Relaxed structures: Pnnm InS(101) on I-42d AgAlSe2(103)

2 cells of InS(101) on 2 of AgAlSe2(103), with [10-1] along [010]; the film is strained by −0.1% and −2.0% in the plane and +0.8% along its normal. The learned potential PET-MAD placed the film on the substrate, for up to three pairs of terminations. DFT then relaxed up to 6 Å on each side of the interface, with the rest of the substrate held and the rest of the film rigid, and the same atoms of each slab alone.

The interface (24 Ag, 24 Al, 64 In, 64 S and 48 Se atoms), relaxed in r2SCAN+rVV10:
224
Lattice="5.9761 0 0 0 20.969 0 0 0 56" pbc="T T F"
Se 0.95 7.962 7.475
Se 3.938 18.447 7.475
Se 1.466 3.709 7.93
Se 4.454 14.194 7.93
Ag 2.786 9.402 8.262
Ag 5.774 19.886 8.262
Ag 2.403 6.085 8.583
Ag 5.391 16.57 8.583
Se 1.773 0.008 9.346
Al 2.512 2.252 9.294
Se 4.761 10.492 9.346
Al 5.5 12.737 9.294
Al 0.067 8.403 9.578
Al 3.055 18.887 9.578
Se 4.518 6.587 10.135
Se 1.53 17.072 10.135
Ag 0.302 4.455 10.152
Ag 3.29 14.939 10.152
Se 4.3 2.586 10.802
Se 1.312 13.071 10.802
Ag 5.898 0.482 11.213
Ag 2.91 10.967 11.213
Se 1.474 8.781 11.511
Se 4.462 19.266 11.511
Al 3.028 7.006 11.955
Al 0.04 17.491 11.955
Se 1.683 5.048 12.355
Se 4.671 15.533 12.355
Al 2.988 3.086 12.75
Al 0 13.57 12.75
Se 1.494 1.289 13.251
Se 4.482 11.774 13.251
Ag 0 9.605 13.525
Ag 2.988 20.09 13.525
Se 4.264 7.623 13.912
Se 1.276 18.107 13.912
Ag 0 5.64 14.3
Ag 2.988 16.125 14.3
Se 4.482 3.472 14.574
Se 1.494 13.956 14.574
Al 0 1.675 15.075
Al 2.988 12.16 15.075
Se 1.712 10.178 15.462
Se 4.7 20.662 15.462
Al 2.988 8.195 15.849
Al 0 18.68 15.849
Se 1.494 6.399 16.35
Se 4.482 16.883 16.35
Ag 2.988 4.23 16.624
Ag 0 14.715 16.624
Se 1.276 2.248 17.012
Se 4.264 12.732 17.012
Ag 2.988 0.265 17.399
Ag 0 10.75 17.399
Se 4.482 8.581 17.674
Se 1.494 19.066 17.674
Al 0 6.785 18.174
Al 2.988 17.27 18.174
Se 4.7 4.803 18.561
Se 1.712 15.287 18.561
Al 0 2.82 18.949
Al 2.988 13.305 18.949
Se 4.482 1.024 19.449
Se 1.494 11.508 19.449
Ag 2.988 9.34 19.724
Ag 0 19.824 19.724
Se 4.284 17.812 20.111
Se 1.245 7.418 20.168
Ag 2.889 5.375 20.396
Ag 5.963 15.821 20.456
Se 1.451 3.222 20.788
Se 4.492 13.666 20.766
Al 3.004 1.482 21.264
Al 0.012 11.882 21.289
Se 1.822 20.394 21.462
Se 4.72 9.902 21.765
Al 3.014 18.44 22.041
Al 0.012 7.888 22.197
Se 4.467 6.085 22.417
Se 1.384 16.746 22.501
Ag 2.861 14.602 22.608
Ag 0.053 4.03 22.95
Ag 5.646 20.656 22.898
Se 4.346 1.971 23.138
Se 1.375 12.5 23.178
Ag 2.785 10.246 23.545
Se 4.216 18.811 24.051
Se 1.494 8.082 24.168
Al 5.883 17.153 24.308
Al 3.166 6.184 24.43
Se 4.555 15.156 24.571
Se 1.814 4.246 24.826
Se 1.142 0.508 24.992
Al 2.884 2.076 25.042
Al 0.029 13.327 24.958
Se 4.551 11.426 25.32
S 0.748 17.391 26.436
In 4.322 6.295 26.812
In 1.348 8.91 26.999
S 0.985 13.789 26.994
In 1.314 19.861 27.08
S 3.676 1.687 27.16
In 4.317 16.908 27.259
S 3.807 8.739 27.529
S 4.012 11.918 27.45
S 0.74 6.636 27.613
S 3.758 19.276 27.577
In 3.404 14.352 27.752
In 0.135 1.22 27.905
In 0.577 11.426 27.896
S 0.604 3.595 28.048
In 3.128 4.071 28.026
In 3.854 9.009 30.03
In 3.756 19.619 30.118
In 0.767 6.352 30.22
S 3.415 13.908 30.305
S 0.509 11.898 30.393
S 3.412 3.489 30.535
S 0.309 19.162 30.511
S 3.32 6.665 30.588
S 0.369 8.807 30.56
S 3.285 17.154 30.572
S 0.316 1.256 30.661
In 5.958 3.748 30.707
In 0.78 16.786 30.702
In 2.824 1.125 30.913
In 3.001 11.48 30.919
In 5.86 14.216 30.885
In 3.451 6.341 33.102
In 0.465 9.077 33.099
In 3.451 16.825 33.102
In 0.465 19.561 33.099
S 3.067 1.418 33.431
S 0.079 3.513 33.431
S 3.067 11.902 33.431
S 0.079 13.998 33.431
S 5.96 6.662 33.545
S 2.972 8.757 33.545
S 5.96 17.146 33.545
S 2.972 19.241 33.545
In 5.572 1.093 33.879
In 2.587 3.837 33.874
In 5.572 11.578 33.879
In 2.587 14.321 33.874
In 0.087 6.341 36.093
In 3.078 9.077 36.09
In 0.087 16.825 36.093
In 3.078 19.561 36.09
S 5.678 1.418 36.423
S 2.691 3.513 36.423
S 5.678 11.902 36.423
S 2.691 13.998 36.423
S 2.596 6.662 36.536
S 5.584 8.757 36.536
S 2.596 17.146 36.536
S 5.584 19.241 36.536
In 2.208 1.093 36.87
In 5.199 3.837 36.865
In 2.208 11.578 36.87
In 5.199 14.321 36.865
In 2.699 6.341 39.085
In 5.69 9.077 39.081
In 2.699 16.825 39.085
In 5.69 19.561 39.081
S 2.314 1.418 39.414
S 5.303 3.513 39.414
S 2.314 11.902 39.414
S 5.303 13.998 39.414
S 5.208 6.662 39.528
S 2.22 8.757 39.527
S 5.208 17.146 39.528
S 2.22 19.241 39.527
In 4.821 1.093 39.861
In 1.835 3.837 39.856
In 4.821 11.578 39.861
In 1.835 14.321 39.856
In 5.311 6.341 42.076
In 2.325 9.077 42.072
In 5.311 16.825 42.076
In 2.325 19.561 42.072
S 4.926 1.418 42.405
S 1.939 3.513 42.405
S 4.926 11.902 42.405
S 1.939 13.998 42.405
S 1.844 6.662 42.519
S 4.832 8.757 42.518
S 1.844 17.146 42.519
S 4.832 19.241 42.518
In 4.447 3.837 42.848
In 4.447 14.321 42.848
In 1.456 1.093 42.853
In 1.456 11.578 42.853
In 1.98 6.403 45.092
In 4.972 9.021 45.087
In 1.98 16.888 45.092
In 4.972 19.506 45.087
S 1.568 1.456 45.418
S 4.556 3.48 45.416
S 1.568 11.941 45.418
S 4.556 13.965 45.416
S 4.493 6.625 45.462
S 1.506 8.799 45.463
S 4.493 17.11 45.462
S 1.506 19.284 45.463
In 4.092 1.027 45.823
In 1.107 3.907 45.816
In 4.092 11.511 45.823
In 1.107 14.391 45.816
In 4.837 6.532 48.076
In 1.855 8.889 48.082
In 4.837 17.017 48.076
In 1.855 19.373 48.082
In 0.926 1.01 48.229
In 3.917 3.921 48.232
In 0.926 11.495 48.229
In 3.917 14.405 48.232
S 1.383 3.465 48.345
S 1.383 13.949 48.345
S 4.367 1.468 48.351
S 4.367 11.952 48.351
S 1.285 6.586 48.519
S 4.272 8.831 48.545
S 1.285 17.07 48.519
S 4.272 19.315 48.545

The strained slab of Pnnm InS(101) alone (64 In and 64 S atoms), relaxed in r2SCAN+rVV10:
128
Lattice="5.9761 0 0 0 20.969 0 0 0 34.56" pbc="T T F"
S 3.643 1.356 6.761
S 0.656 3.592 6.757
S 3.643 11.843 6.764
S 0.655 14.079 6.756
S 0.571 6.732 6.897
S 3.559 8.703 6.896
S 0.571 17.216 6.897
S 3.559 19.189 6.896
In 4.034 6.257 7.065
In 1.046 9.178 7.063
In 4.034 16.744 7.064
In 1.046 19.661 7.063
In 0.092 1.288 7.203
In 3.08 3.661 7.203
In 0.092 11.774 7.204
In 3.079 14.148 7.204
In 0.864 6.267 9.412
In 3.852 9.168 9.411
In 0.865 16.75 9.412
In 3.853 19.655 9.411
S 0.431 1.391 9.813
S 3.418 3.564 9.814
S 3.377 6.719 9.836
S 0.389 8.717 9.834
S 0.43 11.873 9.813
S 3.418 14.046 9.814
S 3.377 17.206 9.836
S 0.389 19.2 9.834
In 2.947 1.162 10.163
In 5.934 3.792 10.165
In 2.946 11.644 10.163
In 5.934 14.275 10.165
In 3.48 6.351 12.408
In 0.494 9.088 12.404
In 3.48 16.836 12.408
In 0.494 19.572 12.404
S 3.095 1.428 12.737
S 0.107 3.524 12.737
S 3.095 11.913 12.737
S 0.107 14.008 12.737
S 0.012 6.672 12.851
S 3.001 8.767 12.85
S 0.012 17.157 12.851
S 3.001 19.252 12.85
In 5.601 1.104 13.185
In 2.615 3.847 13.18
In 5.601 11.588 13.185
In 2.615 14.332 13.18
In 0.116 6.351 15.399
In 3.106 9.088 15.396
In 0.116 16.836 15.399
In 3.106 19.572 15.396
S 5.707 1.428 15.728
S 2.719 3.524 15.728
S 5.707 11.913 15.728
S 2.719 14.008 15.728
S 2.624 6.672 15.842
S 5.612 8.767 15.841
S 2.624 17.157 15.842
S 5.612 19.252 15.841
In 2.237 1.104 16.176
In 5.227 3.847 16.171
In 2.237 11.588 16.176
In 5.227 14.332 16.171
In 2.728 6.351 18.39
In 5.718 9.088 18.387
In 2.728 16.836 18.39
In 5.718 19.572 18.387
S 2.343 1.428 18.72
S 5.331 3.524 18.719
S 2.343 11.913 18.72
S 5.331 14.008 18.719
S 5.236 6.672 18.833
S 2.248 8.767 18.833
S 5.236 17.157 18.833
S 2.248 19.252 18.833
In 4.849 1.104 19.167
In 1.863 3.847 19.162
In 4.849 11.588 19.167
In 1.863 14.332 19.162
In 5.34 6.351 21.381
In 2.354 9.088 21.378
In 5.34 16.836 21.381
In 2.354 19.572 21.378
S 4.955 1.428 21.711
S 1.967 3.524 21.711
S 4.955 11.913 21.711
S 1.967 14.008 21.711
S 1.872 6.672 21.824
S 4.861 8.767 21.824
S 1.872 17.157 21.824
S 4.861 19.252 21.824
In 1.485 1.104 22.158
In 4.475 3.847 22.153
In 1.485 11.588 22.158
In 4.475 14.332 22.153
In 2.008 6.414 24.398
In 5 9.031 24.392
In 2.008 16.898 24.398
In 5 19.516 24.392
S 1.597 1.466 24.723
S 4.585 3.491 24.722
S 1.597 11.951 24.723
S 4.585 13.975 24.722
S 4.522 6.636 24.767
S 1.535 8.81 24.769
S 4.522 17.12 24.767
S 1.535 19.294 24.769
In 4.121 1.037 25.128
In 1.136 3.917 25.121
In 4.121 11.522 25.128
In 1.136 14.402 25.121
In 4.865 6.543 27.382
In 1.883 8.899 27.387
In 4.865 17.027 27.382
In 1.883 19.384 27.387
In 0.955 1.021 27.534
In 3.946 3.931 27.538
In 0.955 11.505 27.534
In 3.946 14.416 27.538
S 4.396 1.478 27.656
S 1.412 3.475 27.651
S 4.396 11.963 27.656
S 1.412 13.96 27.651
S 1.313 6.596 27.825
S 1.313 17.081 27.825
S 4.301 8.841 27.851
S 4.301 19.326 27.851

The interface (24 Ag, 24 Al, 64 In, 64 S and 48 Se atoms), relaxed in r2SCAN+rVV10:
224
Lattice="5.9761 0 0 0 20.969 0 0 0 56" pbc="T T F"
Se 4.338 8.94 7.054
Se 1.35 19.425 7.054
Se 4.698 5.257 8.171
Se 1.71 15.741 8.171
Al 5.397 7.537 8.419
Al 2.409 18.021 8.419
Se 4.563 1.524 9.31
Ag 3.424 9.796 9.254
Se 1.575 12.009 9.31
Ag 0.436 20.281 9.254
Al 5.64 3.574 9.485
Al 2.651 14.059 9.485
Se 1.244 7.983 9.89
Se 4.232 18.468 9.89
Ag 3.106 6.109 10.119
Ag 0.118 16.593 10.119
Se 1.685 3.844 10.611
Se 4.673 14.328 10.611
Al 3.024 1.856 11.075
Al 0.036 12.341 11.075
Se 4.653 10.432 11.495
Se 1.665 20.916 11.495
Al 0.02 8.47 11.863
Al 3.008 18.955 11.863
Se 4.483 6.664 12.35
Se 1.495 17.148 12.35
Ag 0.016 4.475 12.564
Ag 3.004 14.959 12.564
Se 4.264 2.513 13.035
Se 1.276 12.998 13.035
Ag 0 0.531 13.422
Ag 2.988 11.015 13.422
Se 1.494 8.847 13.697
Se 4.482 19.331 13.697
Al 2.988 7.05 14.197
Al 0 17.535 14.197
Se 1.712 5.068 14.585
Se 4.7 15.552 14.585
Al 2.988 3.086 14.972
Al 0 13.57 14.972
Se 1.494 1.289 15.473
Se 4.482 11.774 15.473
Ag 0 9.605 15.747
Ag 2.988 20.09 15.747
Se 4.264 7.623 16.134
Se 1.276 18.107 16.134
Ag 0 5.64 16.522
Ag 2.988 16.125 16.522
Se 4.482 3.472 16.796
Se 1.494 13.956 16.796
Al 0 1.675 17.297
Al 2.988 12.16 17.297
Se 1.712 10.178 17.684
Se 4.7 20.662 17.684
Al 2.988 8.195 18.072
Al 0 18.68 18.072
Se 1.494 6.399 18.572
Se 4.482 16.883 18.572
Ag 2.988 4.23 18.846
Ag 0 14.715 18.846
Se 1.276 2.248 19.234
Se 4.264 12.732 19.234
Ag 2.988 0.265 19.621
Ag 0 10.75 19.621
Se 4.482 8.581 19.896
Se 1.494 19.066 19.896
Al 0.022 6.79 20.374
Al 3.014 17.291 20.505
Se 4.653 4.855 20.784
Se 1.741 15.28 20.79
Al 5.914 2.842 21.116
Al 3.055 13.305 21.203
Se 4.491 0.985 21.627
Se 1.588 11.453 21.554
Ag 5.791 19.579 21.855
Ag 3.163 9.4 22.085
Se 1.419 7.327 22.277
Ag 5.912 16.017 22.585
Se 3.998 17.87 22.657
Se 1.561 3.332 22.783
Ag 3.319 5.441 23.026
Se 4.627 13.693 22.964
Al 2.868 1.404 23.344
Al 0.242 11.928 23.462
Al 5.706 7.797 23.817
Se 1.488 20.443 23.782
Se 4.874 9.96 23.979
Ag 5.667 4.137 24.343
Ag 2.621 14.495 24.487
Al 2.559 18.487 24.698
Se 1.147 16.577 24.871
Se 4.082 2.223 25.144
Se 4.599 6.323 25.165
Se 1.527 12.301 25.345
Ag 5.838 0.361 25.537
Ag 2.839 10.084 25.65
S 3.09 18.996 26.882
S 2.638 8.442 27.532
In 0.391 16.087 27.476
In 3.167 2.735 27.639
S 2.591 5.161 27.916
S 5.651 13.726 27.944
S 5.663 3.177 28.002
In 0.055 5.645 27.988
S 5.549 10.548 27.986
In 3.124 13.199 28.023
S 2.816 15.7 27.991
S 5.827 20.899 27.964
In 2.317 0.166 28.114
In 5.334 18.514 28.206
In 5.03 8.207 28.336
In 1.997 10.683 28.42
In 5.802 2.708 30.513
In 2.782 5.494 30.474
In 5.785 13.277 30.497
In 2.847 16.029 30.521
S 2.459 20.771 30.644
S 5.34 18.773 30.816
S 5.287 5.14 30.938
S 5.317 8.306 30.929
S 2.373 10.393 30.922
S 2.321 13.611 30.943
S 2.314 3.077 30.953
S 5.322 15.678 30.978
In 4.908 10.75 31.23
In 4.904 0.217 31.255
In 1.856 7.979 31.305
In 1.843 18.451 31.318
In 2.369 2.765 33.5
In 5.359 5.501 33.496
In 2.369 13.249 33.5
In 5.359 15.986 33.496
S 1.984 8.326 33.829
S 4.973 10.422 33.829
S 1.984 18.811 33.829
S 4.973 20.906 33.829
S 4.878 3.086 33.943
S 1.89 5.181 33.942
S 4.878 13.57 33.943
S 1.89 15.665 33.942
In 1.505 0.261 34.272
In 4.49 8.002 34.277
In 1.505 10.745 34.272
In 4.49 18.486 34.277
In 4.981 2.765 36.491
In 1.995 5.501 36.488
In 4.981 13.249 36.491
In 1.995 15.986 36.488
S 4.596 8.326 36.821
S 1.609 10.422 36.82
S 4.596 18.811 36.821
S 1.609 20.906 36.82
S 1.514 3.086 36.934
S 4.502 5.181 36.934
S 1.514 13.57 36.934
S 4.502 15.665 36.934
In 4.117 0.261 37.263
In 1.126 8.002 37.268
In 4.117 10.745 37.263
In 1.126 18.486 37.268
In 1.617 2.765 39.483
In 4.607 5.501 39.479
In 1.617 13.249 39.483
In 4.607 15.986 39.479
S 1.232 8.326 39.812
S 4.221 10.422 39.812
S 1.232 18.811 39.812
S 4.221 20.906 39.812
S 4.126 3.086 39.925
S 1.138 5.181 39.925
S 4.126 13.57 39.925
S 1.138 15.665 39.925
In 0.753 0.261 40.254
In 3.738 8.002 40.259
In 0.753 10.745 40.254
In 3.738 18.486 40.259
In 4.229 2.765 42.474
In 1.243 5.501 42.47
In 4.229 13.249 42.474
In 1.243 15.986 42.47
S 3.844 8.326 42.803
S 0.857 10.422 42.803
S 3.844 18.811 42.803
S 0.857 20.906 42.803
S 0.761 3.086 42.916
S 3.75 5.181 42.916
S 0.761 13.57 42.916
S 3.75 15.665 42.916
In 3.365 0.261 43.245
In 3.365 10.745 43.245
In 0.374 8.002 43.251
In 0.374 18.486 43.251
In 0.897 2.827 45.49
In 3.89 5.445 45.484
In 0.897 13.312 45.49
In 3.89 15.93 45.484
S 0.486 8.364 45.815
S 3.474 10.389 45.814
S 0.486 18.849 45.815
S 3.474 20.873 45.814
S 3.411 3.049 45.859
S 0.424 5.223 45.861
S 3.411 13.534 45.859
S 0.424 15.708 45.861
In 0.025 0.331 46.213
In 3.01 7.935 46.221
In 0.025 10.815 46.213
In 3.01 18.42 46.221
In 3.755 2.956 48.474
In 0.773 5.313 48.48
In 3.755 13.441 48.474
In 0.773 15.798 48.48
In 2.835 0.345 48.63
In 5.82 7.919 48.627
In 2.835 10.829 48.63
In 5.82 18.403 48.627
S 3.285 8.376 48.749
S 0.301 10.373 48.743
S 3.285 18.861 48.749
S 0.301 20.858 48.743
S 0.203 3.01 48.917
S 3.19 5.255 48.943
S 0.203 13.494 48.917
S 3.19 15.739 48.943
